Relaxed structures from a DFT study of an O vacancy holding one H in amorphous In-Ga-Zn oxide (In:Ga:Zn = 4:1:1)

They can include metastable forms and reference structures, such as a clean host or a free molecule. Learned potentials proposed many of the starting structures, and made any amorphous part.

A periodic cell (Ga12HIn48O101Zn12, charge -1), relaxed in r2SCAN:
174
Lattice="13.0452 0 0 0 13.0452 0 0 0 13.0452" pbc="T T T"
O 3.243 8.333 0.207
Ga 2.56 12.61 0.284
O 9.577 2.481 0.366
O 9.873 5.437 0.351
O 5.359 6.026 0.462
O 7.625 8.043 0.54
O 12.354 4.295 0.6
O 0.313 6.862 0.571
O 0.812 9.658 0.612
In 12.636 11.569 0.579
O 6.996 3.443 0.67
In 6.528 12.13 0.74
O 6.019 9.986 0.77
O 8.503 11.198 0.765
O 2.542 1.358 0.882
O 10.868 8.19 1.067
In 4.031 10.066 1.24
Zn 10.606 1.014 1.311
O 12.612 1.628 1.449
O 2.218 4.28 1.376
In 4.299 4.469 1.493
O 4.463 12.197 1.548
In 8.773 4.141 1.634
In 11.5 6.18 1.568
O 7.46 0.799 1.711
In 1.663 7.999 1.846
Zn 6.478 6.856 1.867
O 1.54 12.085 1.87
In 7.994 9.611 1.998
Ga 12.374 3.33 2.238
Ga 6.454 2.136 2.541
O 11.915 11.081 2.479
O 4.727 2.739 2.62
In 1.36 1.027 2.669
O 10.61 3.655 2.686
O 7.918 5.74 2.704
O 2.55 6.446 2.844
O 3.013 9.434 2.909
O 12.89 5.252 3.019
In 11.347 9.057 2.998
Zn 1.09 10.589 3.003
O 10.107 0.688 3.146
Ga 1.646 4.769 3.087
O 5.244 5.509 3.222
O 6.925 8.245 3.229
O 7.026 11.243 3.163
O 7.718 3.26 3.399
O 0.336 8.73 3.371
O 0.728 2.913 3.477
O 10.761 6.89 3.454
In 4.524 12.749 3.503
O 9.344 9.273 3.604
In 8.209 12.904 3.697
O 6.145 0.874 4.037
In 8.737 7.117 4.089
Ga 6.705 4.767 4.154
In 11.382 12.225 4.177
O 0.117 0.22 4.272
O 2.949 0.85 4.263
In 9.732 2.788 4.352
In 3.805 6.459 4.495
In 6.216 9.729 4.516
Zn 3.9 2.836 4.585
O 2.723 4.48 4.589
O 4.532 11.049 4.684
In 11.913 5.718 4.817
Ga 3.268 9.541 4.892
O 1.697 10.734 4.916
O 4.793 8.247 5.096
O 11.615 10.139 5.069
Zn 13.035 2.323 5.241
O 9.534 12.013 5.221
O 8.434 1.404 5.322
O 10.188 4.649 5.347
O 7.284 6.059 5.349
O 5.749 3.549 5.38
O 2.316 7.979 5.582
In 0.402 9.062 5.639
In 1.621 12.701 5.635
O 11.165 2.056 5.705
In 9.6 9.935 5.701
In 6.525 1.627 6.039
O 12.32 7.347 6.018
O 0.028 4.322 6.081
O 9.243 7.801 6.079
O 7.491 10.076 6.116
O 6.099 12.668 6.648
O 0.887 1.339 6.686
O 3.471 2.838 6.683
In 2.038 4.437 6.707
O 3.887 5.714 6.728
Zn 4.48 11.722 6.664
In 9.79 0.806 6.834
O 3.821 9.899 6.895
In 11.033 3.841 7.123
In 7.558 7.017 7.162
In 3.838 7.776 7.261
Ga 7.357 11.486 7.277
O 11.584 12.809 7.288
In 5.198 4.159 7.442
O 2.858 12.535 7.37
In 10.9 7.625 7.459
O 0.58 10.048 7.526
Zn 2.687 1.478 7.785
O 9.414 2.686 7.839
O 6.584 2.567 7.902
O 10.098 9.619 7.93
O 8.622 12.601 8.001
O 10.403 5.676 8.079
Ga 12.736 1.027 8.164
O 5.753 7.74 8.253
O 6.974 5.302 8.421
In 2.495 10.429 8.404
O 12.173 2.76 8.491
In 11.22 11.377 8.755
O 1.868 4.685 8.868
O 2.578 8.103 8.917
O 7.215 10.496 8.897
O 12.499 7.452 8.998
O 8.277 7.701 9.06
O 1.376 1.425 9.241
In 8.398 3.857 9.168
Zn 0.004 9.319 9.23
O 4.374 3.048 9.275
Zn 5.569 9.442 9.272
Ga 8.764 9.47 9.466
Ga 5.891 2.054 9.56
O 4.228 10.725 9.591
O 5.955 0.265 9.677
In 1.33 6.614 9.698
Ga 6.636 6.748 9.841
O 12.219 13.013 9.805
H 11.819 10.086 9.905
In 0.391 3.286 10.015
In 11.138 5.974 9.997
In 7.827 12.411 10.027
O 1.373 10.804 10.145
O 9.581 11.168 10.116
O 9.964 4.303 10.509
In 1.282 12.842 10.503
In 3.401 4.214 10.648
O 5.104 5.708 10.552
O 7.086 2.987 10.71
O 12.927 5.238 10.816
O 5.817 8.344 11.027
In 4.759 12.13 11.017
O 8.953 0.623 11.243
Zn 11.007 0.699 11.245
O 7.687 6.012 11.253
O 10.838 7.418 11.384
O 8.58 9.208 11.408
O 3.214 0.391 11.47
O 12.165 2.27 11.521
O 2.527 6.035 11.45
O 6.636 11.273 11.609
O 1.707 3.267 11.671
In 1.943 9.478 11.793
In 6.342 4.615 12.046
In 4.323 7.108 11.984
Ga 6.865 9.395 12.201
O 11.692 10.354 12.181
In 9.78 11.046 12.225
In 10.832 3.717 12.274
In 9.061 7.192 12.38
O 5.831 0.73 12.544
O 4.459 3.62 12.454
In 12.286 8.431 12.535
O 3.268 11.024 12.544
O 0.805 12.861 12.493
In 7.74 1.738 12.554
Zn 4.111 1.747 12.737
Zn 0.691 1.859 12.822
In 1.101 5.065 12.758
O 10.935 12.76 12.973

A periodic cell (Ga12HIn48O101Zn12, charge -1), relaxed in HSE06:
174
Lattice="13.0452 0 0 0 13.0452 0 0 0 13.0452" pbc="T T T"
O 3.246 8.335 0.2
Ga 2.529 12.605 0.264
O 9.581 2.485 0.357
O 9.875 5.44 0.376
O 5.36 6.019 0.469
O 7.649 8.051 0.543
O 7.03 3.466 0.637
O 12.357 4.302 0.604
O 0.323 6.855 0.58
O 0.806 9.656 0.617
In 12.626 11.556 0.573
O 8.476 11.17 0.729
In 6.525 12.129 0.736
O 6.015 9.982 0.764
O 2.533 1.343 0.88
O 10.908 8.18 1.09
In 4.028 10.068 1.218
Zn 10.603 1.018 1.311
O 12.609 1.639 1.445
O 2.239 4.315 1.378
In 4.317 4.458 1.488
In 8.773 4.139 1.642
In 11.508 6.184 1.576
O 4.483 12.181 1.559
O 7.456 0.788 1.733
In 1.662 8.01 1.841
Zn 6.498 6.857 1.864
O 1.516 12.091 1.853
In 7.999 9.613 2.002
Ga 12.369 3.333 2.242
O 11.904 11.071 2.47
Ga 6.46 2.109 2.582
O 4.748 2.74 2.611
In 1.342 1.019 2.662
O 10.597 3.617 2.689
O 7.916 5.731 2.72
O 2.515 6.47 2.869
O 3.014 9.448 2.887
O 12.877 5.233 3.029
In 11.357 9.051 3.003
Zn 1.095 10.587 2.991
O 10.102 0.661 3.144
Ga 1.642 4.782 3.084
O 5.232 5.502 3.232
O 6.942 8.249 3.234
O 7.059 11.226 3.174
O 7.714 3.259 3.404
O 0.337 8.731 3.371
O 0.721 2.899 3.473
O 10.756 6.871 3.46
In 4.512 12.738 3.501
O 9.358 9.257 3.595
In 8.22 12.887 3.704
O 6.132 0.852 4.053
In 8.741 7.115 4.092
O 2.937 0.827 4.243
Ga 6.7 4.77 4.156
In 11.375 12.208 4.159
O 0.107 0.196 4.261
In 9.732 2.784 4.365
In 3.794 6.466 4.484
In 6.225 9.725 4.516
Zn 3.897 2.86 4.582
O 2.712 4.49 4.585
O 4.545 11.041 4.672
In 11.915 5.717 4.824
Ga 3.273 9.538 4.877
O 1.702 10.727 4.907
O 4.79 8.249 5.065
O 11.614 10.129 5.067
O 9.545 12.002 5.214
O 8.433 1.398 5.324
Zn 13.028 2.327 5.252
O 5.743 3.535 5.378
O 10.213 4.633 5.355
O 7.303 6.049 5.355
O 2.325 7.981 5.575
In 0.411 9.056 5.633
In 1.611 12.689 5.612
O 11.152 2.06 5.72
In 9.603 9.929 5.691
In 6.525 1.613 6.037
O 12.316 7.351 6.009
O 0.041 4.328 6.084
O 9.238 7.803 6.086
O 7.503 10.098 6.1
O 0.855 1.297 6.684
O 3.439 2.851 6.691
In 2.039 4.458 6.714
O 3.893 5.712 6.719
Zn 4.476 11.714 6.655
O 6.094 12.666 6.662
In 9.775 0.827 6.854
O 3.826 9.886 6.884
In 11.033 3.847 7.134
In 7.565 6.996 7.17
In 3.844 7.772 7.245
Ga 7.362 11.493 7.276
O 2.848 12.529 7.33
O 11.542 12.825 7.329
In 5.186 4.146 7.433
In 10.912 7.631 7.455
O 0.602 10.022 7.516
Zn 2.647 1.458 7.75
O 6.558 2.559 7.878
O 9.412 2.709 7.861
O 10.103 9.61 7.944
O 8.605 12.622 8.008
O 10.435 5.69 8.088
Ga 12.718 1.032 8.179
O 5.752 7.729 8.24
O 6.985 5.295 8.429
In 2.505 10.412 8.39
O 12.186 2.776 8.489
In 11.199 11.392 8.774
O 1.863 4.709 8.867
O 2.59 8.086 8.889
O 7.221 10.501 8.889
O 12.499 7.46 9.002
O 8.255 7.704 9.057
O 1.369 1.428 9.242
In 8.418 3.884 9.195
Zn 0.023 9.325 9.233
O 4.403 3.099 9.285
Zn 5.579 9.434 9.272
Ga 8.756 9.469 9.461
Ga 5.903 2.075 9.551
O 4.246 10.739 9.55
O 5.957 0.291 9.709
In 1.342 6.631 9.71
Ga 6.633 6.749 9.842
O 12.216 13.025 9.814
H 11.846 10.14 9.911
In 0.395 3.301 10.015
In 11.166 5.991 10.001
In 7.815 12.416 10.034
O 1.409 10.835 10.122
O 9.568 11.175 10.122
O 9.978 4.339 10.526
In 1.276 12.847 10.496
O 5.109 5.72 10.572
O 7.1 3.001 10.697
In 3.405 4.222 10.66
O 12.944 5.249 10.81
O 5.815 8.345 11.037
In 4.745 12.121 10.993
O 8.935 0.624 11.248
Zn 11.004 0.71 11.259
O 7.681 6.015 11.257
O 10.838 7.397 11.412
O 8.576 9.206 11.397
O 3.216 0.373 11.475
O 12.155 2.296 11.518
O 2.54 6.029 11.455
O 6.61 11.274 11.598
O 1.704 3.283 11.665
In 1.912 9.467 11.787
In 6.341 4.617 12.04
In 4.329 7.107 11.999
Ga 6.87 9.405 12.2
O 11.673 10.333 12.203
In 9.779 11.042 12.221
In 10.829 3.731 12.287
In 9.053 7.179 12.373
O 4.468 3.611 12.454
In 12.29 8.42 12.543
O 3.241 11.017 12.544
O 0.785 12.859 12.477
O 5.853 0.738 12.569
In 7.74 1.749 12.554
Zn 4.121 1.731 12.752
Zn 0.677 1.861 12.817
In 1.105 5.073 12.758
O 10.93 12.749 12.974

A periodic cell (Ga12HIn48O101Zn12, charge +1), relaxed in r2SCAN:
174
Lattice="13.0452 0 0 0 13.0452 0 0 0 13.0452" pbc="T T T"
O 3.323 8.461 0.045
O 0.892 9.622 0.171
O 9.561 2.496 0.338
O 9.868 5.447 0.333
Ga 2.466 12.715 0.267
O 5.353 6.026 0.43
O 0.298 6.911 0.491
O 7.619 8.033 0.547
In 12.606 11.579 0.493
O 12.37 4.322 0.564
O 6.972 3.455 0.65
O 6.063 9.994 0.757
In 6.545 12.151 0.782
O 2.518 1.42 0.874
O 8.518 11.246 0.857
O 10.838 8.188 1.091
Zn 10.611 1.056 1.3
O 2.25 4.422 1.332
In 4.125 10.149 1.307
O 12.617 1.654 1.438
In 4.339 4.436 1.448
In 8.764 4.144 1.613
In 11.493 6.181 1.56
O 7.465 0.828 1.7
In 1.671 8.054 1.703
O 4.591 12.207 1.718
Zn 6.493 6.85 1.843
O 1.487 12.09 1.805
In 7.97 9.609 2.01
Ga 12.4 3.362 2.223
O 11.939 11.08 2.425
Ga 6.447 2.133 2.553
O 4.722 2.737 2.62
O 10.622 3.671 2.648
In 1.366 1.035 2.68
O 7.938 5.747 2.697
O 3.011 9.411 2.809
O 2.499 6.582 2.92
O 12.897 5.268 2.993
In 11.333 9.054 3.002
Zn 0.944 10.696 3.011
O 10.107 0.698 3.126
Ga 1.67 4.859 3.05
O 5.277 5.501 3.174
O 6.893 8.245 3.234
O 0.359 8.791 3.233
O 7.002 11.236 3.244
O 7.727 3.264 3.378
O 0.758 2.932 3.454
O 10.784 6.907 3.458
O 9.332 9.27 3.607
In 4.59 12.7 3.66
In 8.216 12.903 3.695
O 6.173 0.902 4.058
Ga 6.738 4.772 4.137
In 8.749 7.119 4.082
In 11.373 12.251 4.132
O 0.136 0.185 4.25
O 2.96 0.811 4.277
In 9.754 2.805 4.322
O 2.758 4.495 4.534
In 3.888 6.41 4.472
Zn 3.922 2.83 4.557
In 6.231 9.694 4.575
Ga 3.21 9.496 4.684
In 11.935 5.743 4.814
O 1.704 10.758 4.849
O 4.48 10.953 4.816
O 11.63 10.15 5.024
O 4.733 8.258 5.112
Zn 0.008 2.348 5.214
O 9.551 12.013 5.202
O 8.459 1.421 5.3
O 10.203 4.669 5.326
O 7.265 6.09 5.329
O 5.774 3.577 5.375
In 0.393 9.132 5.636
In 1.63 12.692 5.649
O 11.188 2.071 5.675
O 2.317 8.195 5.724
In 9.606 9.94 5.691
In 6.56 1.653 6.04
O 0.049 4.342 6.049
O 12.361 7.386 6.016
O 9.266 7.795 6.066
O 7.514 10.043 6.149
O 3.495 2.826 6.641
In 2.061 4.414 6.642
O 6.128 12.667 6.6
O 0.914 1.347 6.653
O 3.873 5.744 6.7
Zn 4.505 11.711 6.726
In 9.796 0.815 6.801
In 11.032 3.849 7.097
In 7.589 6.997 7.159
In 3.883 7.813 7.26
Ga 7.355 11.473 7.277
O 11.586 12.824 7.254
In 5.217 4.176 7.427
In 10.91 7.652 7.44
O 2.858 12.474 7.42
O 4.308 9.927 7.497
O 0.658 10.147 7.497
Zn 2.705 1.49 7.783
O 9.421 2.68 7.819
O 6.587 2.554 7.91
O 10.1 9.641 7.908
O 10.486 5.705 8.05
O 8.664 12.562 7.991
Ga 12.735 1.036 8.114
O 5.784 7.664 8.26
O 12.179 2.765 8.448
O 7 5.27 8.402
In 2.521 10.392 8.464
In 11.085 11.457 8.74
O 1.888 4.633 8.805
O 7.141 10.504 8.909
O 12.537 7.541 9.034
O 8.324 7.69 9.05
O 2.553 8.113 8.963
Zn 12.922 9.438 9.093
O 1.356 1.401 9.201
O 4.343 3.028 9.238
In 8.381 3.808 9.162
Zn 5.452 9.483 9.224
Ga 5.852 2.029 9.541
In 1.313 6.537 9.535
Ga 8.714 9.464 9.476
O 5.888 0.223 9.629
Ga 6.64 6.751 9.814
O 12.182 13.026 9.785
H 11.786 10.163 9.916
In 0.377 3.276 9.984
In 11.121 5.994 9.986
In 7.787 12.412 10.006
O 9.519 11.15 10.12
O 3.966 10.455 10.169
O 1.259 10.712 10.183
O 9.955 4.312 10.48
O 5.1 5.67 10.512
In 1.225 12.828 10.459
In 3.392 4.229 10.608
O 7.064 2.938 10.699
O 12.941 5.26 10.727
O 5.835 8.321 10.989
In 4.788 12.197 11.115
Zn 10.99 0.728 11.236
O 7.681 6.005 11.227
O 8.92 0.573 11.267
O 3.149 0.421 11.393
O 2.494 6.114 11.362
O 10.848 7.417 11.395
O 8.567 9.2 11.417
O 12.144 2.301 11.494
O 1.697 3.303 11.637
O 6.673 11.293 11.627
In 2.407 9.774 11.662
In 4.351 7.08 11.932
In 6.344 4.602 12.009
Ga 6.849 9.385 12.174
O 11.576 10.378 12.165
In 9.685 11.135 12.236
In 10.812 3.743 12.261
O 4.445 3.623 12.411
In 9.038 7.192 12.364
O 0.761 12.903 12.444
O 5.78 0.716 12.533
In 7.718 1.735 12.558
In 12.193 8.492 12.568
Zn 4.072 1.765 12.688
In 1.095 5.111 12.693
O 3.41 11.247 12.72
Zn 0.641 1.917 12.803
O 10.924 12.802 12.958

A periodic cell (Ga12HIn48O101Zn12, charge +1), relaxed in HSE06:
174
Lattice="13.0452 0 0 0 13.0452 0 0 0 13.0452" pbc="T T T"
O 3.329 8.476 0.019
O 0.893 9.608 0.149
Ga 2.432 12.718 0.247
O 9.562 2.501 0.329
O 9.873 5.448 0.358
O 5.352 6.025 0.438
O 0.314 6.905 0.501
O 7.653 8.037 0.548
In 12.589 11.576 0.489
O 7.003 3.472 0.62
O 12.375 4.326 0.57
O 6.07 9.983 0.749
O 8.504 11.216 0.821
In 6.557 12.146 0.78
O 2.507 1.406 0.881
O 10.879 8.175 1.121
Zn 10.598 1.055 1.297
O 2.268 4.451 1.335
In 4.14 10.149 1.293
O 12.608 1.659 1.433
In 4.35 4.435 1.447
In 8.765 4.14 1.62
In 11.502 6.179 1.57
O 7.461 0.823 1.707
In 1.671 8.067 1.7
O 4.636 12.176 1.741
Zn 6.517 6.851 1.838
O 1.454 12.093 1.783
In 7.982 9.605 2.012
Ga 12.392 3.359 2.229
O 11.925 11.066 2.416
Ga 6.454 2.113 2.582
O 4.742 2.743 2.612
In 1.338 1.024 2.677
O 10.611 3.638 2.656
O 7.939 5.737 2.711
O 3.025 9.41 2.784
O 2.483 6.603 2.931
Ga 1.668 4.882 3.043
O 12.89 5.254 3.005
In 11.343 9.04 3.017
Zn 0.921 10.71 3.012
O 10.097 0.67 3.124
O 5.269 5.494 3.185
O 6.909 8.248 3.238
O 0.363 8.796 3.224
O 7.048 11.215 3.25
O 7.725 3.262 3.384
O 0.738 2.91 3.457
O 10.783 6.886 3.469
O 9.344 9.249 3.603
In 4.572 12.7 3.659
In 8.223 12.889 3.707
O 6.166 0.88 4.069
Ga 6.734 4.773 4.139
In 8.753 7.114 4.087
In 11.358 12.233 4.115
O 0.127 0.135 4.232
O 2.941 0.787 4.262
In 9.755 2.802 4.338
O 2.745 4.509 4.526
In 3.882 6.417 4.46
Zn 3.922 2.862 4.553
In 6.239 9.693 4.569
Ga 3.213 9.492 4.657
In 11.94 5.74 4.825
O 1.71 10.747 4.836
O 4.49 10.946 4.797
O 11.631 10.133 5.023
O 4.733 8.259 5.09
Zn 0.001 2.366 5.235
O 9.559 11.999 5.196
O 8.457 1.415 5.308
O 10.229 4.653 5.339
O 7.287 6.075 5.335
O 5.768 3.563 5.376
In 0.404 9.127 5.634
In 1.616 12.673 5.628
O 11.174 2.075 5.693
O 2.326 8.201 5.712
In 9.605 9.934 5.683
In 6.557 1.639 6.038
O 12.355 7.393 6.013
O 0.066 4.352 6.055
O 9.253 7.797 6.074
O 7.519 10.067 6.133
O 0.881 1.302 6.647
O 3.465 2.837 6.645
In 2.068 4.436 6.645
O 6.115 12.668 6.617
O 3.881 5.745 6.684
Zn 4.499 11.694 6.71
In 9.779 0.84 6.828
In 11.031 3.854 7.113
In 7.581 6.983 7.163
In 3.884 7.813 7.245
Ga 7.354 11.481 7.276
O 11.542 12.84 7.292
In 5.211 4.167 7.422
In 10.907 7.652 7.432
O 2.847 12.46 7.384
O 4.304 9.919 7.503
O 0.68 10.139 7.484
Zn 2.663 1.465 7.74
O 9.421 2.705 7.848
O 6.567 2.548 7.886
O 10.103 9.632 7.916
O 8.642 12.583 7.998
Ga 12.716 1.038 8.126
O 10.521 5.717 8.064
O 5.775 7.652 8.25
O 12.195 2.779 8.445
O 7.006 5.265 8.407
In 2.527 10.382 8.46
O 1.888 4.65 8.8
In 11.068 11.465 8.755
O 2.553 8.101 8.935
O 7.141 10.509 8.903
O 12.549 7.543 9.045
O 8.299 7.695 9.04
Zn 12.938 9.435 9.074
O 1.347 1.397 9.198
O 4.378 3.086 9.245
In 8.399 3.841 9.191
Zn 5.449 9.48 9.227
Ga 5.865 2.052 9.53
In 1.329 6.54 9.537
Ga 8.702 9.465 9.465
O 5.891 0.251 9.66
Ga 6.635 6.756 9.814
O 12.179 13.033 9.79
H 11.804 10.2 9.896
In 0.384 3.284 9.983
In 11.155 6.009 9.994
In 7.777 12.418 10.013
O 9.505 11.158 10.121
O 3.962 10.47 10.174
O 1.28 10.723 10.174
O 9.969 4.351 10.499
O 5.104 5.683 10.535
In 1.213 12.829 10.451
In 3.399 4.239 10.619
O 7.074 2.956 10.688
O 12.962 5.266 10.721
O 5.837 8.321 10.995
In 4.785 12.207 11.118
Zn 10.982 0.74 11.243
O 7.675 6.007 11.227
O 8.899 0.591 11.261
O 3.137 0.407 11.4
O 2.505 6.112 11.364
O 10.859 7.397 11.426
O 8.567 9.193 11.402
O 12.135 2.324 11.489
O 1.696 3.318 11.63
O 6.66 11.294 11.618
In 2.412 9.803 11.668
In 4.359 7.083 11.944
In 6.342 4.606 12.005
Ga 6.859 9.392 12.169
O 11.57 10.358 12.185
In 9.691 11.117 12.227
In 10.81 3.756 12.274
O 4.451 3.62 12.415
In 9.034 7.174 12.35
O 0.737 12.899 12.427
O 5.789 0.712 12.55
In 7.714 1.744 12.556
In 12.195 8.482 12.59
Zn 4.074 1.758 12.705
In 1.1 5.115 12.693
O 3.407 11.26 12.736
Zn 0.622 1.921 12.798
O 10.91 12.789 12.953

A periodic cell (Ga12HIn48O101Zn12, charge +1), relaxed in r2SCAN:
174
Lattice="13.0452 0 0 0 13.0452 0 0 0 13.0452" pbc="T T T"
O 9.86 5.43 0.332
O 3.244 8.311 0.261
Ga 2.536 12.615 0.273
O 9.56 2.451 0.359
O 5.355 5.989 0.451
O 0.782 9.629 0.549
In 12.63 11.516 0.549
O 6.977 3.432 0.645
O 12.332 4.289 0.575
O 0.288 6.867 0.552
O 7.585 8.004 0.556
O 8.499 11.155 0.747
In 6.527 12.108 0.733
O 6.018 9.966 0.797
O 2.527 1.364 0.859
O 10.848 8.236 1.067
Zn 10.602 0.974 1.288
In 4.042 10.07 1.282
O 12.586 1.629 1.443
O 2.23 4.332 1.375
In 4.31 4.428 1.477
In 8.755 4.132 1.604
In 11.471 6.179 1.568
O 4.485 12.197 1.554
O 7.441 0.788 1.686
Zn 6.466 6.849 1.884
In 1.636 8.024 1.861
O 1.54 12.089 1.865
In 7.996 9.59 2.002
Ga 12.354 3.338 2.221
Ga 6.464 2.13 2.541
O 11.914 11.104 2.467
In 1.352 1.043 2.646
O 4.74 2.731 2.621
O 10.598 3.7 2.66
O 7.938 5.745 2.717
O 2.486 6.492 2.908
O 2.994 9.483 2.936
O 12.878 5.269 3.002
In 11.366 9.085 2.994
O 10.116 0.692 3.134
Ga 1.636 4.782 3.09
Zn 1.098 10.662 3.063
O 5.255 5.538 3.201
O 7.055 11.245 3.169
O 6.944 8.243 3.258
O 0.731 2.94 3.437
O 7.729 3.267 3.366
O 0.355 8.809 3.386
O 10.792 6.936 3.457
In 4.543 12.781 3.487
O 9.362 9.281 3.602
In 8.228 12.913 3.688
O 6.168 0.882 4.049
Ga 6.746 4.811 4.115
In 8.773 7.123 4.108
O 2.989 0.913 4.238
In 11.411 12.273 4.176
O 0.15 0.263 4.278
In 9.726 2.859 4.334
In 3.817 6.476 4.472
In 6.259 9.755 4.528
Zn 3.915 2.847 4.564
O 2.74 4.473 4.574
O 4.571 11.094 4.707
In 11.949 5.773 4.822
Ga 3.273 9.625 4.875
O 1.729 10.846 4.979
O 4.796 8.299 5.091
O 11.64 10.186 5.081
Zn 13.043 2.392 5.209
O 9.552 12.037 5.229
O 8.448 1.439 5.297
O 5.81 3.584 5.327
O 10.192 4.725 5.331
O 7.304 6.091 5.363
O 2.332 8.113 5.634
In 1.705 12.858 5.639
O 11.174 2.133 5.669
In 0.423 9.151 5.665
In 9.629 9.949 5.651
In 6.551 1.665 6.034
O 12.412 7.386 6.046
O 0.035 4.372 6.075
O 9.322 7.845 6.112
O 7.544 10.066 6.141
Zn 4.593 11.79 6.641
O 0.984 1.5 6.658
O 3.568 2.917 6.724
In 2.049 4.41 6.682
O 3.888 5.788 6.68
O 6.245 12.692 6.683
In 9.813 0.865 6.778
O 3.873 9.993 6.981
In 11.012 3.885 7.106
In 3.952 7.868 7.148
In 7.641 7.027 7.179
O 11.652 12.889 7.172
In 5.27 4.267 7.293
Ga 7.474 11.485 7.298
O 2.977 12.662 7.383
In 11.001 7.673 7.48
O 0.563 10.122 7.595
O 9.342 2.728 7.76
O 6.458 2.591 7.926
Zn 2.868 1.61 8.031
O 8.859 12.496 8.034
Ga 12.783 1.076 8.05
O 10.481 5.734 8.062
O 10.25 9.622 8.086
O 5.773 7.771 8.264
In 2.481 10.729 8.335
O 6.955 5.305 8.389
O 12.112 2.749 8.466
In 10.953 11.569 8.636
O 1.844 4.62 8.86
O 2.575 7.936 8.854
O 7.26 10.487 8.909
O 12.513 7.578 9.126
O 8.302 7.676 9.083
O 1.282 1.359 9.229
In 8.302 3.768 9.174
Zn 0.129 9.354 9.304
Zn 5.593 9.486 9.287
O 4.099 2.625 9.424
Ga 8.796 9.419 9.531
O 5.953 0.149 9.625
Ga 5.787 1.949 9.557
H 3.088 8.25 9.617
In 1.201 6.46 9.711
O 4.087 10.557 9.738
Ga 6.581 6.73 9.829
O 12.102 12.925 9.775
In 0.307 3.226 10.024
In 11.009 5.956 10.025
O 1.279 10.75 10.139
In 7.813 12.341 10.103
O 9.597 11.107 10.192
O 9.879 4.253 10.498
O 5.036 5.651 10.508
In 1.129 12.81 10.519
In 3.358 4.143 10.618
O 6.974 2.934 10.679
O 12.817 5.187 10.79
O 5.776 8.294 11.031
In 4.723 12.097 11.028
Zn 10.938 0.641 11.244
O 8.915 0.658 11.194
O 7.632 5.976 11.222
O 2.47 6.017 11.414
O 10.781 7.415 11.394
O 8.548 9.158 11.444
O 3.143 0.328 11.452
O 12.112 2.203 11.512
O 6.592 11.208 11.607
O 1.638 3.259 11.665
In 2.017 9.49 11.828
In 6.296 4.576 12.018
In 4.286 7.05 12.018
O 11.781 10.321 11.963
Ga 6.822 9.344 12.224
In 10.806 3.681 12.257
In 9.832 10.907 12.275
O 4.415 3.595 12.437
In 8.993 7.142 12.377
O 5.806 0.684 12.492
In 7.709 1.72 12.55
In 12.247 8.406 12.54
O 0.764 12.851 12.511
O 3.273 11.021 12.592
Zn 4.081 1.715 12.669
Zn 0.658 1.855 12.825
In 1.083 5.051 12.771
O 10.91 12.678 12.967
